Relaxed structures: P21/c LaTaO4(100) on P-43m Cu3VSe4(110)

1 cell of LaTaO4(100) on 1 of Cu3VSe4(110), with [010] along [001]; the film is strained by +0.6% and −0.3% in the plane and +0.0% along its normal. The learned potential PET-MAD placed the film on the substrate, for up to three pairs of terminations. DFT then relaxed up to 6 Å on each side of the interface, with the rest of the substrate held and the rest of the film rigid, and the same atoms of each slab alone.

The interface (18 Cu, 12 La, 48 O, 24 Se, 12 Ta and 6 V atoms), relaxed in r2SCAN+rVV10:
120
Lattice="5.5464 0 0 0 7.8438 0 0 0 60.48" pbc="T T F"
Se 4.11 0.018 7.394
Cu 3.091 2.006 7.856
Cu 5.542 0.001 9.302
Se 1.463 5.954 9.252
V 2.76 7.822 9.33
Se 1.378 1.976 9.378
Se 4.127 7.818 11.238
Cu 2.793 1.952 11.298
Se 4.128 3.928 11.332
Cu 2.732 5.874 11.267
Se 1.415 2.002 13.249
Cu 0 3.922 13.249
V 2.773 3.922 13.249
Se 1.415 5.842 13.249
Cu 2.773 1.961 15.21
Se 4.131 3.922 15.169
Cu 2.773 5.883 15.21
Se 4.131 0 15.25
Cu 0 0 17.171
V 2.773 0 17.171
Se 1.415 1.92 17.171
Se 1.415 5.923 17.171
Se 4.131 0 19.091
Cu 2.773 1.961 19.132
Cu 2.773 5.883 19.132
Se 4.131 3.922 19.172
Se 1.415 2.002 21.093
Cu 0 3.922 21.093
V 2.773 3.922 21.093
Se 1.415 5.842 21.093
Se 4.131 3.922 23.013
Se 4.131 0 23.094
Cu 2.773 1.961 23.054
Cu 2.773 5.883 23.054
Cu 0 0 25.014
V 2.773 0 25.014
Se 1.415 1.92 25.014
Se 1.415 5.923 25.014
Se 4.144 0.01 26.928
Se 4.148 3.922 26.92
Cu 2.771 1.956 26.969
Cu 2.801 5.893 26.957
Cu 0.081 3.926 28.799
V 2.815 3.914 28.854
Se 1.493 2.022 28.975
Se 1.483 5.906 28.965
Se 4.181 3.777 30.673
Cu 2.993 5.773 30.708
O 3.145 6.356 32.484
O 0.175 2.177 32.624
La 1.421 0.086 32.891
O 2.925 1.876 33.05
La 1.675 3.939 33.008
O 0.269 5.841 32.989
Ta 4.469 2.111 34.109
O 3.885 4.139 34.073
Ta 4.29 6.065 34.114
O 4.874 0.196 34.195
O 0.665 2.825 35.038
O 2.504 6.648 34.952
O 3.499 1.978 35.832
O 5.289 5.864 35.791
O 1.175 0.548 36.625
O 2.084 4.482 36.647
Ta 1.526 6.409 36.648
Ta 1.714 2.492 36.652
O 0.284 2.717 37.913
O 2.954 6.64 37.913
La 4.498 0.641 37.964
La 4.287 4.563 37.962
O 2.919 2.438 38.249
O 0.318 6.359 38.247
O 0.148 0.761 39.996
O 3.09 4.684 39.995
O 3.06 0.48 40.335
La 1.723 2.556 40.284
O 0.177 4.401 40.332
La 1.515 6.478 40.281
Ta 4.493 0.626 41.605
O 3.923 2.648 41.61
Ta 4.291 4.55 41.603
O 4.861 6.57 41.608
O 0.683 1.242 42.459
O 2.555 5.164 42.458
O 3.458 0.446 43.255
O 5.327 4.371 43.253
Ta 1.716 1.044 44.111
O 2.079 2.957 44.109
Ta 1.523 4.967 44.11
O 1.158 6.88 44.108
O 0.284 1.199 45.38
La 4.287 3.045 45.43
O 2.954 5.122 45.381
La 4.498 6.968 45.432
O 2.919 0.921 45.716
O 0.318 4.841 45.715
O 3.09 3.166 47.463
O 0.148 7.088 47.464
La 1.515 4.96 47.749
La 1.723 1.038 47.752
O 0.177 2.883 47.8
O 3.06 6.806 47.803
O 3.934 1.128 49.089
Ta 4.283 3.084 49.068
O 4.849 5.05 49.084
Ta 4.503 7.006 49.068
O 2.576 3.598 49.98
O 0.662 7.52 49.98
O 5.347 2.824 50.683
O 3.441 6.744 50.686
O 2.026 1.393 51.631
O 1.215 5.316 51.635
Ta 1.548 3.368 51.717
Ta 1.696 7.29 51.716
La 4.335 1.483 52.506
La 4.457 5.405 52.511
O 3.079 3.519 52.819
O 0.164 7.441 52.821
O 0.276 3.25 53.136
O 2.964 7.174 53.138

The strained slab of P21/c LaTaO4(100) alone (12 La, 48 O and 12 Ta atoms), relaxed in r2SCAN+rVV10:
72
Lattice="5.5464 0 0 0 7.8438 0 0 0 33.6" pbc="T T F"
O 0.21 2.393 6.522
O 3.053 6.315 6.521
O 2.955 2.118 6.843
O 0.307 6.04 6.841
La 1.559 0.252 7.138
La 1.704 4.174 7.14
Ta 4.487 2.296 7.947
Ta 4.323 6.218 7.946
O 4.816 0.33 8.028
O 3.995 4.252 8.027
O 0.694 2.82 8.971
O 2.57 6.742 8.97
O 3.468 2.04 9.683
O 5.344 5.962 9.681
O 1.175 0.585 10.557
Ta 1.734 2.501 10.593
O 2.089 4.507 10.557
Ta 1.53 6.423 10.592
La 4.511 0.671 11.905
O 0.297 2.747 11.854
La 4.299 4.593 11.903
O 2.967 6.67 11.854
O 2.932 2.468 12.19
O 0.331 6.389 12.188
O 0.161 0.792 13.937
O 3.103 4.714 13.937
La 1.735 2.586 14.225
La 1.528 6.508 14.223
O 3.072 0.51 14.276
O 0.19 4.431 14.273
Ta 4.505 0.657 15.546
Ta 4.304 4.58 15.545
O 4.874 6.6 15.55
O 3.935 2.678 15.551
O 0.696 1.272 16.4
O 2.567 5.194 16.399
O 3.471 0.476 17.197
O 5.34 4.401 17.194
O 1.171 6.91 18.05
Ta 1.729 1.074 18.053
O 2.092 2.987 18.051
Ta 1.536 4.997 18.052
O 0.297 1.229 19.322
O 2.967 5.152 19.322
La 4.299 3.075 19.371
La 4.511 6.998 19.373
O 2.932 0.951 19.658
O 0.331 4.871 19.656
O 3.103 3.197 21.404
O 0.161 7.118 21.405
La 1.735 1.068 21.693
O 0.19 2.913 21.741
La 1.528 4.99 21.69
O 3.072 6.837 21.744
O 3.947 1.158 23.03
Ta 4.295 3.114 23.009
O 4.862 5.08 23.025
Ta 4.516 7.036 23.009
O 2.589 3.628 23.921
O 0.675 7.55 23.921
O 5.36 2.855 24.625
O 3.454 6.774 24.627
O 2.038 1.423 25.572
O 1.227 5.346 25.576
Ta 1.56 3.398 25.659
Ta 1.708 7.32 25.658
La 4.348 1.513 26.447
La 4.469 5.436 26.453
O 3.092 3.549 26.761
O 0.177 7.471 26.762
O 0.289 3.28 27.078
O 2.976 7.204 27.079
